Relaxed structures from a DFT study of these cases:
- Pd in place of one Si atom in the top plane of the Ni/Si-terminated NiSi(111) surface; axes b < a < c
- Pd in place of one Si atom 0.3 Å below the Ni/Si-terminated NiSi(111) surface; axes b < a < c
- Pd in place of one Si atom 2.5 Å below the Ni/Si-terminated NiSi(111) surface; axes b < a < c
- Pd in place of one Si atom 4.9 Å below the Ni/Si-terminated NiSi(111) surface; axes b < a < c

They can include metastable forms, forms that only their symmetry keeps from distorting, and reference structures, such as a clean host or a free molecule. Many lattices were held, and may come from another functional. Learned potentials proposed many of the starting structures, and made any amorphous part.

A slab (36 Ni, 1 Pd and 39 Si atoms), relaxed in rev-vdW-DF2 with the first 26 atoms held:
76
Lattice="10.154 0 0 -0.47 7.5943 0 0 0 24.3" pbc="T T F"
Si 8.977 0.833 5.5
Si 3.665 4.63 5.5
Ni 1.128 0.699 5.714
Ni 5.97 4.496 5.714
Si 5.958 2.223 5.849
Si 0.646 6.02 5.849
Si 3.379 1.497 5.925
Si 8.221 5.294 5.925
Ni 8.209 3.022 6.06
Ni 2.897 6.819 6.06
Si 0.36 2.887 6.274
Si 5.202 6.684 6.274
Ni 7.278 0.711 7.01
Ni 1.966 4.508 7.01
Ni 4.285 3.147 7.279
Ni 9.127 6.944 7.279
Si 1.049 0.97 8.015
Si 5.891 4.768 8.015
Ni 3.354 0.836 8.229
Ni 8.196 4.633 8.229
Si 5.605 1.635 8.44
Si 8.184 2.361 8.365
Si 0.293 5.432 8.44
Si 2.872 6.158 8.365
Ni 0.281 3.159 8.575
Ni 5.123 6.956 8.575
Si 2.582 3.016 8.773
Si 7.427 6.822 8.776
Ni 4.186 4.646 9.532
Ni 9.507 0.86 9.569
Ni 6.501 3.303 9.792
Ni 1.169 7.088 9.807
Si 3.229 1.127 10.531
Si 8.081 4.947 10.532
Ni 5.556 0.99 10.703
Ni 0.245 4.811 10.779
Si 7.809 1.786 10.942
Si 0.225 2.537 10.9
Si 2.499 5.567 10.942
Si 5.052 6.311 10.884
Ni 2.469 3.295 11.091
Ni 7.296 7.105 11.094
Si 4.784 3.175 11.275
Si 9.623 6.99 11.356
Ni 6.366 4.815 12.046
Ni 1.532 1.03 12.067
Ni 8.685 3.472 12.289
Ni 3.387 7.222 12.272
Si 5.462 1.286 12.976
Si 0.085 5.095 13.132
Ni 7.74 1.165 13.227
Ni 2.408 4.932 13.222
Si 7.198 6.488 13.44
Si 9.977 1.961 13.502
Si 2.333 2.716 13.462
Ni 4.653 3.447 13.533
Si 4.636 5.708 13.535
Ni 9.458 7.273 13.635
Si 6.981 3.369 13.793
Si 1.685 7.096 13.8
Ni 3.686 1.201 14.329
Ni 8.536 5.054 14.65
Ni 5.475 7.427 14.787
Ni 0.68 3.658 14.896
Si 7.46 1.405 15.578
Ni 9.845 1.352 15.746
Ni 4.554 4.825 15.722
Si 2.338 5.071 15.716
Si 4.753 2.526 15.82
Ni 0.644 6.652 15.771
Si 1.958 1.242 15.881
Ni 6.764 3.581 16.006
Si 6.539 5.851 16.083
Si 8.621 6.903 16.18
Si 8.987 3.394 16.263
Pd 3.244 7.237 16.315

A slab (36 Ni, 1 Pd and 39 Si atoms), relaxed in rev-vdW-DF2 with the first 26 atoms held:
76
Lattice="10.154 0 0 -0.47 7.5943 0 0 0 24.3" pbc="T T F"
Si 8.977 0.833 5.5
Si 3.665 4.63 5.5
Ni 1.128 0.699 5.714
Ni 5.97 4.496 5.714
Si 5.958 2.223 5.849
Si 0.646 6.02 5.849
Si 3.379 1.497 5.925
Si 8.221 5.294 5.925
Ni 8.209 3.022 6.06
Ni 2.897 6.819 6.06
Si 0.36 2.887 6.274
Si 5.202 6.684 6.274
Ni 7.278 0.711 7.01
Ni 1.966 4.508 7.01
Ni 4.285 3.147 7.279
Ni 9.127 6.944 7.279
Si 1.049 0.97 8.015
Si 5.891 4.768 8.015
Ni 3.354 0.836 8.229
Ni 8.196 4.633 8.229
Si 5.605 1.635 8.44
Si 8.184 2.361 8.365
Si 0.293 5.432 8.44
Si 2.872 6.158 8.365
Ni 0.281 3.159 8.575
Ni 5.123 6.956 8.575
Si 2.585 3.024 8.776
Si 7.426 6.81 8.762
Ni 9.505 0.852 9.553
Ni 4.191 4.653 9.554
Ni 6.5 3.294 9.799
Ni 1.173 7.096 9.812
Si 3.226 1.143 10.53
Si 8.096 4.919 10.532
Ni 5.551 0.998 10.718
Ni 0.257 4.804 10.769
Si 7.808 1.766 10.941
Si 0.223 2.525 10.898
Si 5.053 6.324 10.89
Si 2.504 5.586 10.952
Ni 2.47 3.313 11.095
Ni 7.3 7.09 11.058
Si 4.785 3.165 11.304
Si 9.622 6.99 11.339
Ni 6.371 4.79 12.029
Ni 1.541 1.042 12.083
Ni 8.694 3.419 12.287
Ni 3.373 7.266 12.283
Si 5.486 1.279 13.023
Si 0.115 5.1 13.087
Ni 7.796 1.122 13.232
Ni 2.419 4.968 13.24
Si 7.29 6.431 13.348
Si 2.424 2.711 13.442
Si 4.67 5.753 13.483
Si 10.029 1.962 13.557
Ni 4.686 3.479 13.585
Ni 9.505 7.275 13.618
Si 6.968 3.23 13.805
Si 1.675 7.152 13.834
Ni 8.508 4.817 14.449
Ni 3.803 1.215 14.503
Ni 5.646 7.437 14.787
Ni 0.763 3.689 14.9
Si 8.273 0.609 15.489
Si 2.301 5.268 15.647
Ni 4.679 5.203 15.712
Ni 0.13 1.462 15.891
Si 4.59 2.928 15.987
Ni 6.718 3.696 15.992
Si 6.968 5.899 15.96
Ni 1.601 7.499 16.023
Si 2.274 2.225 16.079
Si 8.902 3.199 16.076
Pd 9.373 6.465 16.173
Si 3.819 7.248 16.195

A slab (36 Ni, 1 Pd and 39 Si atoms), relaxed in rev-vdW-DF2 with the first 26 atoms held:
76
Lattice="10.154 0 0 -0.47 7.5943 0 0 0 24.3" pbc="T T F"
Si 8.977 0.833 5.5
Si 3.665 4.63 5.5
Ni 1.128 0.699 5.714
Ni 5.97 4.496 5.714
Si 5.958 2.223 5.849
Si 0.646 6.02 5.849
Si 3.379 1.497 5.925
Si 8.221 5.294 5.925
Ni 8.209 3.022 6.06
Ni 2.897 6.819 6.06
Si 0.36 2.887 6.274
Si 5.202 6.684 6.274
Ni 7.278 0.711 7.01
Ni 1.966 4.508 7.01
Ni 4.285 3.147 7.279
Ni 9.127 6.944 7.279
Si 1.049 0.97 8.015
Si 5.891 4.768 8.015
Ni 3.354 0.836 8.229
Ni 8.196 4.633 8.229
Si 5.605 1.635 8.44
Si 8.184 2.361 8.365
Si 0.293 5.432 8.44
Si 2.872 6.158 8.365
Ni 0.281 3.159 8.575
Ni 5.123 6.956 8.575
Si 2.584 3.024 8.779
Si 7.425 6.812 8.758
Ni 9.505 0.844 9.553
Ni 4.189 4.656 9.552
Ni 6.5 3.299 9.805
Ni 1.168 7.093 9.812
Si 3.221 1.143 10.531
Si 8.091 4.933 10.526
Ni 5.546 1.001 10.729
Ni 0.253 4.8 10.744
Si 7.805 1.761 10.937
Si 0.22 2.521 10.892
Si 5.048 6.327 10.895
Si 2.5 5.585 10.951
Ni 2.469 3.313 11.102
Ni 7.291 7.096 11.059
Si 4.788 3.176 11.301
Si 9.615 6.987 11.353
Ni 1.523 1.036 12.073
Ni 6.382 4.824 12.05
Ni 8.69 3.41 12.248
Ni 3.361 7.268 12.285
Si 0.126 5.09 13.038
Si 5.446 1.27 13.052
Ni 7.763 1.149 13.246
Ni 2.429 4.966 13.246
Si 2.391 2.699 13.441
Si 7.258 6.505 13.375
Si 4.672 5.771 13.496
Si 9.978 1.93 13.574
Ni 4.648 3.487 13.569
Ni 9.518 7.231 13.653
Si 6.931 3.251 13.761
Si 1.671 7.149 13.825
Ni 8.461 4.827 14.324
Ni 3.769 1.225 14.552
Ni 0.738 3.697 14.863
Ni 5.629 7.437 14.863
Si 7.604 1.435 15.679
Ni 4.683 5.22 15.728
Si 2.275 5.254 15.652
Ni 9.95 1.349 15.811
Si 4.527 2.978 15.946
Si 7.101 5.965 15.894
Si 2.091 2.161 16.038
Ni 6.742 3.651 15.965
Ni 1.506 7.49 16.003
Si 9.03 3.466 16.205
Pd 9.593 5.968 16.224
Si 3.742 7.234 16.223

A slab (36 Ni, 1 Pd and 39 Si atoms), relaxed in rev-vdW-DF2 with the first 26 atoms held:
76
Lattice="10.154 0 0 -0.47 7.5943 0 0 0 24.3" pbc="T T F"
Si 8.977 0.833 5.5
Si 3.665 4.63 5.5
Ni 1.128 0.699 5.714
Ni 5.97 4.496 5.714
Si 5.958 2.223 5.849
Si 0.646 6.02 5.849
Si 3.379 1.497 5.925
Si 8.221 5.294 5.925
Ni 8.209 3.022 6.06
Ni 2.897 6.819 6.06
Si 0.36 2.887 6.274
Si 5.202 6.684 6.274
Ni 7.278 0.711 7.01
Ni 1.966 4.508 7.01
Ni 4.285 3.147 7.279
Ni 9.127 6.944 7.279
Si 1.049 0.97 8.015
Si 5.891 4.768 8.015
Ni 3.354 0.836 8.229
Ni 8.196 4.633 8.229
Si 5.605 1.635 8.44
Si 8.184 2.361 8.365
Si 0.293 5.432 8.44
Si 2.872 6.158 8.365
Ni 0.281 3.159 8.575
Ni 5.123 6.956 8.575
Si 2.586 3.03 8.774
Si 7.433 6.826 8.791
Ni 9.509 0.858 9.569
Ni 4.191 4.669 9.551
Ni 6.502 3.297 9.791
Ni 1.191 7.074 9.797
Si 3.249 1.138 10.506
Si 8.084 4.925 10.534
Ni 5.571 1.021 10.735
Ni 0.255 4.81 10.77
Si 0.208 2.558 10.876
Si 5.045 6.35 10.886
Si 7.818 1.793 10.983
Si 2.483 5.581 11.043
Ni 2.479 3.309 11.08
Ni 7.315 7.106 11.122
Si 4.782 3.181 11.271
Si 9.635 6.948 11.33
Ni 1.49 1.012 11.918
Ni 6.343 4.817 12.023
Ni 8.72 3.472 12.306
Ni 3.389 7.282 12.26
Si 5.44 1.306 13.049
Si 0.165 5.175 13.16
Ni 7.707 1.165 13.276
Ni 2.415 4.793 13.31
Si 10.004 1.836 13.392
Si 2.407 2.529 13.381
Si 7.073 6.474 13.436
Ni 4.653 3.491 13.522
Si 4.572 5.742 13.467
Ni 9.22 7.193 13.568
Si 6.948 3.322 13.77
Pd 1.591 7.196 14.056
Ni 8.471 4.946 14.5
Ni 3.865 1.37 14.64
Ni 0.68 3.474 14.809
Ni 5.435 7.408 14.857
Ni 9.752 1.267 15.612
Si 7.365 1.407 15.663
Si 2.007 5.138 15.691
Ni 4.458 5.197 15.727
Si 1.881 1.629 15.802
Si 4.576 2.996 15.917
Ni 6.706 3.681 15.983
Si 6.759 5.938 16.009
Si 9.131 6.643 15.967
Si 3.309 7.175 15.993
Si 8.942 3.323 16.121
Ni 1.067 7.123 16.607

A slab (36 Ni, 1 Pd and 39 Si atoms), relaxed in rev-vdW-DF2 with the first 26 atoms held:
76
Lattice="10.154 0 0 -0.47 7.5943 0 0 0 24.3" pbc="T T F"
Si 8.977 0.833 5.5
Si 3.665 4.63 5.5
Ni 1.128 0.699 5.714
Ni 5.97 4.496 5.714
Si 5.958 2.223 5.849
Si 0.646 6.02 5.849
Si 3.379 1.497 5.925
Si 8.221 5.294 5.925
Ni 8.209 3.022 6.06
Ni 2.897 6.819 6.06
Si 0.36 2.887 6.274
Si 5.202 6.684 6.274
Ni 7.278 0.711 7.01
Ni 1.966 4.508 7.01
Ni 4.285 3.147 7.279
Ni 9.127 6.944 7.279
Si 1.049 0.97 8.015
Si 5.891 4.768 8.015
Ni 3.354 0.836 8.229
Ni 8.196 4.633 8.229
Si 5.605 1.635 8.44
Si 8.184 2.361 8.365
Si 0.293 5.432 8.44
Si 2.872 6.158 8.365
Ni 0.281 3.159 8.575
Ni 5.123 6.956 8.575
Si 2.569 3.02 8.762
Si 7.426 6.798 8.779
Ni 9.45 0.85 9.439
Ni 4.162 4.628 9.529
Ni 1.196 7.085 9.737
Ni 6.511 3.294 9.818
Si 3.194 1.134 10.517
Si 8.099 5.024 10.581
Ni 5.474 0.994 10.727
Ni 0.216 4.636 10.734
Si 7.797 1.679 10.898
Si 0.198 2.367 10.897
Si 2.385 5.549 10.916
Si 4.902 6.289 10.894
Ni 7.002 7.045 11.039
Ni 2.436 3.293 11.064
Si 4.743 3.147 11.29
Pd 9.485 6.973 11.512
Ni 6.289 4.77 12.029
Ni 1.62 1.071 12.122
Ni 8.629 3.378 12.246
Ni 3.277 7.211 12.272
Si -0.048 5.123 13.034
Si 5.349 1.244 13.051
Ni 7.661 1.08 13.187
Ni 2.296 4.942 13.208
Si 2.312 2.728 13.434
Si 7.19 6.434 13.37
Si 9.928 1.818 13.484
Si 4.576 5.704 13.465
Ni 4.591 3.439 13.588
Si 6.916 3.258 13.731
Si 1.504 7.078 13.755
Ni 9.35 7.208 14.019
Ni 3.588 1.144 14.484
Ni 8.427 4.907 14.582
Ni 0.57 3.581 14.816
Ni 5.429 7.37 14.842
Si 7.432 1.334 15.595
Si 2.09 5.129 15.625
Ni 4.472 5.144 15.705
Ni 9.795 1.379 15.836
Si 4.299 2.904 15.937
Ni 6.527 3.552 15.906
Si 1.922 2.062 15.998
Si 6.753 5.849 15.998
Ni 1.186 7.352 15.959
Si 8.8 3.35 16.238
Si 9.082 6.716 16.23
Si 3.465 7.137 16.17
